Relaxed crystal structures

Y2CS (R-3m), relaxed in r2SCANh:
{"group": "R-3m", "cell": {"a": 3.719, "c": 19.082}, "sites": [["Y", "6c", 0, 0, 0.2632], ["C", "3a", 0, 0, 0], ["S", "3b", 0, 0, 0.5]]}
